Relaxed surfaces of NaSc2Al7C7 (P-6m2)

Miller indices refer to the conventional cell with roughly a = 3.4 Å, c = 21.1 Å. A slab's termination, or an adsorbate's site, needn't be the most stable one. Unless it was free, the lattice is the bulk crystal's, which may come from another functional.

A (0001) slab (7 Al, 7 C, 1 Na and 2 Sc atoms), relaxed in r2SCAN with the first 8 atoms held:
17
Lattice="3.3597 0 0 -1.6799 2.9096 0 0 0 33.7849" pbc="T T F"
C 0 1.94 12.32
Sc 0 0 13.776
C 1.68 0.97 15.226
Al 0 1.94 15.935
Al 1.68 0.97 17.947
C 0 1.94 17.947
Al 0 1.94 19.959
C 1.68 0.97 20.667
Na 0 0 7.569
C 1.68 0.97 9.57
Al 0 1.94 9.801
Al 1.68 0.97 11.636
Sc 0 0 22.152
C 0 1.94 23.494
Al 1.68 0.97 24.341
C 1.68 0.97 26.329
Al 0 1.94 26.508
